Relaxed structures: I-42m Ag2ZnSnS4(103) on I41/amd HfSiO4(101)

1 cell of Ag2ZnSnS4(103) on 2 of HfSiO4(101), with [010] along [1-1-1]; the film is strained by +4.9% and −0.2% in the plane and −2.3% along its normal. The learned potential PET-MAD placed the film on the substrate, for up to three pairs of terminations. DFT then relaxed up to 6 Å on each side of the interface, with the rest of the substrate held and the rest of the film rigid, and the same atoms of each slab alone.

The interface (14 Ag, 20 Hf, 80 O, 28 S, 20 Si, 7 Sn and 7 Zn atoms), relaxed in r2SCAN+rVV10:
176
Lattice="5.5123 0 0 -2.2875 10.5424 0 0 0 57.6" pbc="T T F"
O -0.031 1.599 7.157
O 3.131 4.772 7.156
O 1.581 6.87 7.157
O -0.769 10.043 7.156
Hf 4.502 3.33 7.326
Hf 0.602 8.601 7.326
O 2.877 2.126 7.616
O -1.023 7.397 7.616
Si 0.278 0.205 7.897
Si 1.891 5.476 7.897
O 0.549 4.485 7.973
O 2.162 9.757 7.973
Si 2.955 2.187 9.193
Si -0.945 7.458 9.193
O 4.289 3.175 9.34
O 0.389 8.446 9.34
O 0.404 0.3 9.575
O 2.016 5.571 9.575
O 3.137 0.805 10.004
O 1.688 2.768 10.004
O -0.763 6.077 10.004
O 3.301 8.039 10.004
Hf 0.305 4.306 10.291
Hf 1.918 9.577 10.291
Hf 1.39 1.03 11.365
Hf 3.002 6.301 11.365
O -0.039 2.537 11.714
O 4.026 4.492 11.714
O 1.573 7.808 11.714
O 0.126 9.763 11.714
O 1.267 5.015 11.977
O 2.879 10.287 11.977
O 2.858 2.115 12.468
Si 4.162 3.079 12.487
O -1.042 7.386 12.468
Si 0.262 8.351 12.487
O 1.097 0.812 13.61
Si 1.406 5.118 13.59
O 2.71 6.083 13.61
Si 3.018 10.39 13.59
O 4.301 3.182 14.1
O 0.401 8.454 14.1
O 4.002 0.392 14.387
O 1.545 3.712 14.387
O 0.102 5.663 14.387
O 3.157 8.983 14.387
Hf 2.55 1.886 14.693
Hf -1.35 7.157 14.693
Hf -0.207 3.925 15.796
Hf 1.406 9.197 15.796
O 2.241 0.149 16.102
O 0.798 2.1 16.102
O 3.854 5.42 16.102
O 2.41 7.371 16.102
O 3.554 2.63 16.389
O -0.346 7.901 16.389
Si 0.937 0.693 16.899
O 1.246 5 16.879
Si 2.55 5.965 16.899
O 2.858 10.271 16.879
Si 3.693 2.733 18.002
O -0.515 3.697 18.021
Si -0.207 8.004 18.002
O 1.097 8.969 18.021
O 1.077 0.797 18.512
O 2.689 6.068 18.512
O 3.833 1.326 18.798
O 2.389 3.277 18.798
O -0.067 6.598 18.798
O -1.51 8.548 18.798
Hf 0.937 4.772 19.104
Hf 2.55 10.043 19.104
Hf 2.081 1.54 20.207
Hf 3.693 6.811 20.207
O 0.629 3.034 20.513
O -0.814 4.985 20.513
O 2.241 8.305 20.513
O 0.798 10.256 20.513
O 0.329 0.244 20.8
O 1.942 5.515 20.8
O 3.533 2.614 21.291
Si -0.675 3.579 21.31
O -0.367 7.885 21.291
Si 0.937 8.85 21.31
Si 0.469 0.347 22.413
O 1.773 1.312 22.433
Si 2.081 5.618 22.413
O 3.385 6.583 22.433
O -0.536 3.682 22.929
O 1.062 8.939 22.929
O 4.67 0.892 23.184
O 2.22 4.211 23.208
O 0.768 6.153 23.203
O -1.686 9.474 23.189
Hf 3.235 2.385 23.531
Hf -0.673 7.664 23.528
Hf 0.456 4.402 24.607
Hf 2.053 9.688 24.603
O 2.92 0.66 24.881
O 3.083 7.872 24.905
O 1.511 2.631 24.96
O -0.972 5.905 24.957
O 4.29 3.089 25.274
O 0.274 8.39 25.288
O 0.321 0.245 25.591
O 1.928 5.54 25.649
Si 1.65 1.202 25.724
Si 3.248 6.494 25.719
O 1.78 9.5 26.771
Si 4.315 3.195 26.922
Si 0.488 8.489 26.92
O 0.101 4.205 27.017
O 1.761 1.193 27.315
O 3.347 6.626 27.341
O 2.997 3.851 27.527
Hf 0.054 0.155 27.719
O 4.583 1.841 27.742
Hf 1.63 5.268 27.744
O 0.665 7.066 27.675
O -0.817 9.039 27.774
Sn -1.631 7.571 29.142
S 2.297 9.34 29.581
Ag 2.815 3.131 30.148
S 2.505 5.628 30.087
S 1.699 0.966 30.482
S -0.354 7.704 31.235
Zn 0.774 9.747 31.249
Ag 0.488 5.356 31.75
S 4.559 3.369 32.097
Sn 0.427 1.417 32.503
S 2.305 9.994 32.996
Ag 3.517 7.69 33.144
S 2.036 5.705 33.761
Zn 3.291 3.737 34.069
S 1.863 1.849 34.414
Ag 0.687 10.123 34.877
S -0.706 8.052 35.367
Sn 0.592 6.019 35.686
S -0.846 4.051 35.972
Ag 0.332 1.814 36.461
S 2.208 10.246 36.918
Zn 3.46 8.289 37.272
S 2.064 6.376 37.59
Ag 3.175 4.109 38.053
S 1.783 2.037 38.544
Sn 3.081 0.005 38.863
S -0.644 8.579 39.148
Ag 0.533 6.342 39.637
S -0.815 4.231 40.094
Zn 0.436 2.275 40.448
S 4.553 0.362 40.767
Ag 3.377 8.636 41.229
S 1.984 6.565 41.72
Sn 3.282 4.533 42.039
S 1.844 2.564 42.324
Ag 3.022 0.327 42.813
S -0.614 8.759 43.27
Zn 0.638 6.802 43.624
S -0.758 4.89 43.943
Ag 0.353 2.622 44.405
S 4.473 0.55 44.896
Sn 3.483 9.06 45.215
S 2.046 7.092 45.501
Ag 3.237 4.877 46
S 1.881 2.793 46.473
Zn 3.149 0.838 46.813
S -0.43 9.39 47.038
Ag 0.925 7.201 47.877
S -0.897 5.187 48.121
Sn 0.348 3.106 48.356
S 4.746 0.92 48.603
Ag 3.552 8.664 48.732
Zn 2.779 5.447 49.561
Ag 3.105 2.022 49.843
S 2.065 7.452 50.085
S 1.532 3.648 50.423

The strained slab of I-42m Ag2ZnSnS4(103) alone (14 Ag, 28 S, 7 Sn and 7 Zn atoms), relaxed in r2SCAN+rVV10:
56
Lattice="5.5123 0 0 -2.2875 10.5424 0 0 0 34.56" pbc="T T F"
S 2.104 9.29 6.628
S 2.267 5.355 6.94
Sn 3.113 7.441 7.6
S 1.663 1.045 7.987
Ag 2.779 3.254 8.105
Zn 0.803 9.832 8.451
S -0.403 7.691 8.889
Ag 0.739 5.314 8.972
S 4.676 3.45 9.733
Sn 0.438 1.394 10.021
S 2.204 10.008 10.37
Ag 3.372 7.726 10.763
S 2 5.668 11.25
Zn 3.291 3.728 11.615
S 1.869 1.827 11.942
Ag 0.693 10.101 12.404
S -0.7 8.03 12.895
Sn 0.598 5.997 13.214
S -0.839 4.029 13.5
Ag 0.339 1.792 13.988
S 2.215 10.224 14.446
Zn 3.466 8.267 14.8
S 2.07 6.354 15.118
Ag 3.182 4.087 15.58
S 1.789 2.015 16.071
Sn 0.8 10.525 16.39
S -0.638 8.557 16.676
Ag 0.54 6.32 17.164
S -0.809 4.209 17.622
Zn 0.443 2.252 17.976
S 4.559 0.34 18.294
Ag 3.383 8.614 18.757
S 1.99 6.543 19.247
Sn 3.288 4.51 19.566
S 1.851 2.542 19.852
Ag 3.029 0.305 20.341
S -0.608 8.737 20.798
Zn 0.644 6.78 21.152
S -0.752 4.867 21.471
Ag 0.36 2.6 21.933
S 4.479 0.528 22.424
Sn 3.49 9.038 22.742
S 2.052 7.07 23.028
Ag 3.244 4.855 23.527
S 1.887 2.771 24
Zn 3.155 0.816 24.341
S -0.423 9.368 24.565
Ag 0.932 7.179 25.405
S -0.891 5.165 25.649
Sn 0.354 3.084 25.884
S 4.752 0.898 26.131
Ag 3.559 8.642 26.26
Zn 2.785 5.425 27.088
Ag 3.112 2 27.371
S 2.072 7.43 27.612
S 1.538 3.626 27.951

The interface (14 Ag, 20 Hf, 80 O, 28 S, 20 Si, 7 Sn and 7 Zn atoms), relaxed in r2SCAN+rVV10:
176
Lattice="5.5123 0 0 -2.2875 10.5424 0 0 0 57.6" pbc="T T F"
O -0.031 1.599 6.949
O 3.131 4.772 6.948
O 1.581 6.87 6.949
O -0.769 10.043 6.948
Hf 4.502 3.33 7.118
Hf 0.602 8.601 7.118
O 2.877 2.126 7.408
O -1.023 7.397 7.408
Si 0.278 0.205 7.689
Si 1.891 5.476 7.689
O 0.549 4.485 7.766
O 2.162 9.757 7.766
Si 2.955 2.187 8.985
Si -0.945 7.458 8.985
O 4.289 3.175 9.132
O 0.389 8.446 9.132
O 0.404 0.3 9.368
O 2.016 5.571 9.368
O 3.137 0.805 9.796
O 1.688 2.768 9.796
O -0.763 6.077 9.796
O 3.301 8.039 9.796
Hf 0.305 4.306 10.083
Hf 1.918 9.577 10.083
Hf 1.39 1.03 11.157
Hf 3.002 6.301 11.157
O -0.039 2.537 11.506
O 4.026 4.492 11.506
O 1.573 7.808 11.506
O 0.126 9.763 11.506
O 1.267 5.015 11.769
O 2.879 10.287 11.769
O 2.858 2.115 12.26
Si 4.162 3.079 12.279
O -1.042 7.386 12.26
Si 0.262 8.351 12.279
O 1.097 0.812 13.402
Si 1.406 5.118 13.382
O 2.71 6.083 13.402
Si 3.018 10.39 13.382
O 4.301 3.182 13.892
O 0.401 8.454 13.892
O 4.002 0.392 14.179
O 1.545 3.712 14.179
O 0.102 5.663 14.179
O 3.157 8.983 14.179
Hf 2.55 1.886 14.485
Hf -1.35 7.157 14.485
Hf -0.207 3.925 15.588
Hf 1.406 9.197 15.588
O 2.241 0.149 15.894
O 0.798 2.1 15.894
O 3.854 5.42 15.894
O 2.41 7.371 15.894
O 3.554 2.63 16.181
O -0.346 7.901 16.181
Si 0.937 0.693 16.691
O 1.246 5 16.671
Si 2.55 5.965 16.691
O 2.858 10.271 16.671
Si 3.693 2.733 17.794
O -0.515 3.697 17.813
Si -0.207 8.004 17.794
O 1.097 8.969 17.813
O 1.077 0.797 18.304
O 2.689 6.068 18.304
O 3.833 1.326 18.59
O 2.389 3.277 18.59
O -0.067 6.598 18.59
O -1.51 8.548 18.59
Hf 0.937 4.772 18.897
Hf 2.55 10.043 18.897
Hf 2.081 1.54 19.999
Hf 3.693 6.811 19.999
O 0.629 3.034 20.306
O -0.814 4.985 20.306
O 2.241 8.305 20.306
O 0.798 10.256 20.306
O 0.329 0.244 20.592
O 1.942 5.515 20.592
O 3.533 2.614 21.083
Si -0.675 3.579 21.102
O -0.367 7.885 21.083
Si 0.937 8.85 21.102
Si 0.469 0.347 22.205
O 1.773 1.312 22.225
Si 2.081 5.618 22.205
O 3.385 6.583 22.225
O -0.552 3.674 22.718
O 1.078 8.952 22.721
O 4.671 0.887 22.991
O 2.208 4.199 22.973
O 0.763 6.159 22.975
O -1.679 9.48 22.995
Hf 3.223 2.39 23.32
Hf -0.658 7.664 23.329
Hf 0.43 4.402 24.39
Hf 2.076 9.691 24.411
O 2.927 0.647 24.725
O 1.464 2.605 24.695
O -0.974 5.931 24.699
O 3.116 7.895 24.742
O 4.188 3.122 25.07
O 0.396 8.395 25.074
O 0.321 0.249 25.431
O 1.923 5.5 25.358
Si 1.631 1.219 25.508
Si 3.237 6.467 25.495
O 0.121 4.215 26.649
Si 4.326 3.204 26.715
Si 0.462 8.505 26.72
O 1.766 9.492 26.825
O 1.744 1.338 27.107
O 3.312 6.467 27.096
O -0.883 9.098 27.364
O 4.594 1.816 27.475
O 3.029 3.788 27.501
Hf 1.612 5.336 27.49
O 0.689 7.099 27.492
Hf 0.083 0.083 27.582
Zn 2.169 2.355 28.846
Ag -1.329 7.37 28.96
S 1.286 4.414 29.768
S 1.025 0.556 29.895
Ag -0.51 9.084 31.021
S 3.905 6.717 31.217
S 3.798 2.711 31.449
Sn -0.343 4.653 31.55
Ag 5.119 0.624 32.025
S 1.37 9.057 32.65
Zn 2.442 7.023 33.052
S 1.213 5.034 33.385
Ag 2.477 2.719 33.582
S 0.873 0.823 34.228
Sn -0.121 9.348 34.565
S -1.558 7.38 34.85
Ag -0.381 5.143 35.339
S 3.783 3.032 35.796
Zn 5.035 1.075 36.15
S 1.351 9.705 36.469
Ag 2.463 7.437 36.931
S 1.07 5.366 37.422
Sn 2.368 3.333 37.741
S 0.93 1.365 38.026
Ag -0.18 9.67 38.515
S -1.528 7.56 38.973
Zn -0.277 5.603 39.327
S 3.84 3.69 39.645
Ag 4.952 1.423 40.107
S 1.271 9.894 40.598
Sn 2.569 7.861 40.917
S 1.132 5.893 41.203
Ag 2.309 3.656 41.691
S 0.961 1.545 42.149
Zn -0.075 10.131 42.503
S -1.471 8.218 42.821
Ag -0.359 5.95 43.283
S 3.76 3.879 43.774
Sn 5.058 1.847 44.093
S 1.333 10.42 44.379
Ag 2.511 8.184 44.867
S 1.162 6.073 45.325
Zn 2.444 4.143 45.69
S 1.04 2.22 45.993
Ag -0.176 10.486 46.482
S -1.575 8.441 46.931
Sn -0.215 6.456 47.303
S 3.903 4.439 47.526
Ag -0.208 2.345 48.258
S 3.777 0.224 48.427
Zn 2.553 8.625 48.86
Ag 2.045 4.436 49.203
S 1.126 6.818 49.253
Sn 1.788 0.43 49.754
S 1.1 2.569 50.436
S -1.569 9.12 50.66

The strained slab of I-42m Ag2ZnSnS4(103) alone (14 Ag, 28 S, 7 Sn and 7 Zn atoms), relaxed in r2SCAN+rVV10:
56
Lattice="5.5123 0 0 -2.2875 10.5424 0 0 0 34.56" pbc="T T F"
S 0.746 4.283 6.636
S 1.003 0.55 6.878
Ag 2.367 5.891 7.183
Zn 1.938 2.451 7.491
Ag 0.032 9.788 8.288
S -1.457 6.957 8.418
Sn -0.408 4.775 8.717
Ag 5.259 0.575 9.042
S 3.734 2.753 8.959
S 1.439 9.03 10.013
Zn 2.556 6.99 10.248
S 1.162 5.066 10.568
Ag 2.23 2.742 11.04
S 0.774 0.739 11.472
Sn -0.137 9.309 11.848
S -1.575 7.341 12.133
Ag -0.397 5.104 12.622
S 3.766 2.993 13.079
Zn 5.018 1.037 13.433
S 1.335 9.666 13.752
Ag 2.446 7.398 14.214
S 1.054 5.327 14.705
Sn 2.352 3.295 15.024
S 0.914 1.326 15.309
Ag -0.196 9.632 15.798
S -1.544 7.521 16.256
Zn -0.293 5.564 16.61
S 3.824 3.652 16.928
Ag 4.935 1.384 17.39
S 1.255 9.855 17.881
Sn 2.553 7.822 18.2
S 1.115 5.854 18.486
Ag 2.293 3.617 18.974
S 0.944 1.506 19.432
Zn -0.091 10.092 19.786
S -1.487 8.179 20.104
Ag -0.376 5.912 20.566
S 3.744 3.84 21.057
Sn 5.042 1.808 21.376
S 1.316 10.382 21.662
Ag 2.494 8.145 22.15
S 1.146 6.034 22.608
Zn 2.428 4.105 22.973
S 1.024 2.181 23.276
Ag -0.193 10.447 23.765
S -1.592 8.402 24.214
Sn -0.231 6.417 24.586
S 3.887 4.401 24.809
Ag -0.224 2.307 25.541
S 3.761 0.185 25.71
Zn 2.537 8.586 26.142
Ag 2.029 4.397 26.486
S 1.11 6.779 26.536
Sn 1.771 0.392 27.037
S 1.084 2.53 27.719
S -1.586 9.081 27.943
